Relaxed structures: Pm-3m CsCl(100) on F-43m InP(100)

2 cells of CsCl(100) on 2 of InP(100), with [01-1] along [001]; the film is strained by +1.7% and +1.7% in the plane and −0.8% along its normal. The learned potential PET-MAD placed the film on the substrate, for up to three pairs of terminations. DFT then relaxed up to 6 Å on each side of the interface, with the rest of the substrate held and the rest of the film rigid, and the same atoms of each slab alone.

The interface (10 Cl, 10 Cs, 16 In and 16 P atoms), relaxed in r2SCAN+rVV10:
52
Lattice="4.162 4.162 0 -4.162 4.162 0 0 0 57.6" pbc="T T F"
P 0.004 6.188 6.834
In -1.606 6.25 8.656
In 1.603 6.253 8.667
P -2.086 4.17 10.068
P 2.081 4.167 10.065
In -0.003 0.025 11.563
In -0.002 4.137 11.559
P 0 2.081 13.027
P 0 6.243 13.027
In -2.081 2.081 14.499
In 2.081 2.081 14.499
P -2.081 4.162 15.971
P 2.081 4.162 15.971
In 0 0 17.442
In 0 4.162 17.442
P 0 2.081 18.914
P 0 6.243 18.914
In -2.081 2.081 20.385
In 2.081 2.081 20.385
P -2.081 4.162 21.857
P 2.081 4.162 21.857
In 0 0 23.328
In 0 4.162 23.328
P 0 2.081 24.8
P 0 6.243 24.8
In -2.069 6.246 26.268
In 2.067 6.245 26.27
P -2.086 4.163 27.745
P 2.078 4.164 27.747
In -0.005 0.297 29.181
In -0.006 3.873 29.182
Cl -0.001 6.242 30.563
P 0.005 2.083 30.886
Cs -2.092 4.165 32.876
Cs 2.069 4.189 32.873
Cl -0.018 2.091 34.941
Cl -0.019 6.256 34.859
Cs -2.106 4.181 36.937
Cs 2.056 4.181 36.937
Cl -0.025 2.1 38.966
Cl -0.025 6.262 38.966
Cs -2.106 4.181 40.995
Cs 2.056 4.181 40.995
Cl -0.025 2.1 43.024
Cl -0.025 6.262 43.024
Cs -2.106 4.181 45.053
Cs 2.056 4.181 45.053
Cl -0.028 2.1 46.957
Cl -0.022 6.261 47.195
Cs -2.102 4.182 49.12
Cs 2.067 4.19 49.125
Cl -0.014 2.11 50.766

The strained slab of Pm-3m CsCl(100) alone (10 Cl and 10 Cs atoms), relaxed in r2SCAN+rVV10:
20
Lattice="4.162 4.162 0 -4.162 4.162 0 0 0 33.6" pbc="T T F"
Cl -0.024 6.264 7.083
Cs -2.104 4.182 8.671
Cs 2.058 4.183 8.671
Cl -0.024 2.1 10.577
Cl -0.025 6.262 10.844
Cs -2.106 4.181 12.744
Cs 2.056 4.181 12.744
Cl -0.025 2.1 14.773
Cl -0.025 6.262 14.773
Cs -2.106 4.181 16.802
Cs 2.056 4.181 16.802
Cl -0.025 2.1 18.831
Cl -0.025 6.262 18.831
Cs -2.106 4.181 20.86
Cs 2.056 4.181 20.86
Cl -0.028 2.1 22.764
Cl -0.022 6.261 23.002
Cs -2.102 4.182 24.927
Cs 2.067 4.19 24.932
Cl -0.014 2.11 26.573

The interface (10 Cl, 10 Cs, 16 In and 16 P atoms), relaxed in r2SCAN+rVV10:
52
Lattice="4.162 4.162 0 -4.162 4.162 0 0 0 56" pbc="T T F"
In -0.001 0.005 6.612
P 0.001 2.387 6.819
P 0.001 5.946 6.817
In -2.08 6.242 8.372
In 2.078 6.242 8.373
P -2.088 4.161 9.86
P 2.088 4.16 9.861
In 0 0 11.324
In 0 4.162 11.324
P 0 2.081 12.795
P 0 6.243 12.795
In -2.081 2.081 14.267
In 2.081 2.081 14.267
P -2.081 4.162 15.738
P 2.081 4.162 15.738
In 0 0 17.21
In 0 4.162 17.21
P 0 2.081 18.681
P 0 6.243 18.681
In -2.081 2.081 20.153
In 2.081 2.081 20.153
P -2.081 4.162 21.624
P 2.081 4.162 21.624
In 0 0 23.096
In 0 4.162 23.096
P 0.001 2.091 24.562
P 0.001 6.234 24.569
In 2.078 6.221 26.049
In -2.076 6.22 26.051
P -2.381 4.16 27.598
P 2.386 4.161 27.596
In 0.003 3.989 27.887
Cl 0.01 2.353 29.987
Cs -2.145 4.345 31.468
Cs 2.185 4.332 31.461
Cl 0.026 6.364 33.368
Cl 0.022 2.228 33.628
Cs -2.058 4.297 35.52
Cs 2.104 4.297 35.52
Cl 0.023 2.216 37.549
Cl 0.023 6.378 37.549
Cs -2.058 4.297 39.578
Cs 2.104 4.297 39.578
Cl 0.023 2.216 41.607
Cl 0.023 6.378 41.607
Cs -2.058 4.297 43.636
Cs 2.104 4.297 43.636
Cl 0.02 6.377 45.54
Cl 0.026 2.214 45.778
Cs -2.047 4.305 47.708
Cs 2.108 4.297 47.703
Cl 0.034 6.388 49.349

The interface (10 Cl, 10 Cs, 16 In and 16 P atoms), relaxed in r2SCAN+rVV10:
52
Lattice="4.162 4.162 0 -4.162 4.162 0 0 0 57.6" pbc="T T F"
In -0.001 0.005 6.906
P 0.001 2.387 7.114
P 0.001 5.946 7.112
In -2.08 6.242 8.666
In 2.078 6.242 8.668
P -2.088 4.161 10.155
P 2.088 4.16 10.155
In 0 0 11.618
In 0 4.162 11.618
P 0 2.081 13.09
P 0 6.243 13.09
In -2.081 2.081 14.561
In 2.081 2.081 14.561
P -2.081 4.162 16.033
P 2.081 4.162 16.033
In 0 0 17.504
In 0 4.162 17.504
P 0 2.081 18.976
P 0 6.243 18.976
In -2.081 2.081 20.447
In 2.081 2.081 20.447
P -2.081 4.162 21.919
P 2.081 4.162 21.919
In 0 0 23.39
In 0 4.162 23.39
P -0.002 2.084 24.863
P -0.001 6.241 24.867
In -2.079 2.084 26.352
In 2.076 2.081 26.351
P -2.364 4.162 27.909
P 2.361 4.162 27.902
In -0.001 4.194 28.301
Cs -0.03 0.804 31.051
Cl -2.094 2.931 32.584
Cl 2.018 2.94 32.581
Cs -0.041 5.039 34.442
Cs -0.039 0.878 34.808
Cl -2.121 2.959 36.671
Cl 2.041 2.959 36.671
Cs -0.04 0.878 38.7
Cs -0.04 5.04 38.7
Cl -2.121 2.959 40.729
Cl 2.041 2.959 40.729
Cs -0.04 0.878 42.758
Cs -0.04 5.04 42.758
Cl -2.121 2.959 44.787
Cl 2.041 2.959 44.787
Cs -0.035 5.037 46.671
Cs -0.033 0.874 47.009
Cl -2.118 2.949 48.892
Cl 2.055 2.947 48.888
Cs -0.031 5.022 50.526

The strained slab of Pm-3m CsCl(100) alone (10 Cl and 10 Cs atoms), relaxed in r2SCAN+rVV10:
20
Lattice="4.162 4.162 0 -4.162 4.162 0 0 0 33.6" pbc="T T F"
Cs -0.035 0.89 7.082
Cl -2.115 2.974 8.646
Cl 2.042 2.976 8.646
Cs -0.039 5.06 10.51
Cs -0.041 0.9 10.874
Cl -2.124 2.984 12.743
Cl 2.038 2.984 12.743
Cs -0.043 0.903 14.773
Cs -0.043 5.065 14.773
Cl -2.124 2.984 16.802
Cl 2.038 2.984 16.802
Cs -0.043 0.903 18.831
Cs -0.043 5.065 18.831
Cl -2.124 2.984 20.86
Cl 2.038 2.984 20.86
Cs -0.038 5.062 22.744
Cs -0.036 0.898 23.082
Cl -2.121 2.974 24.965
Cl 2.052 2.972 24.961
Cs -0.034 5.046 26.598
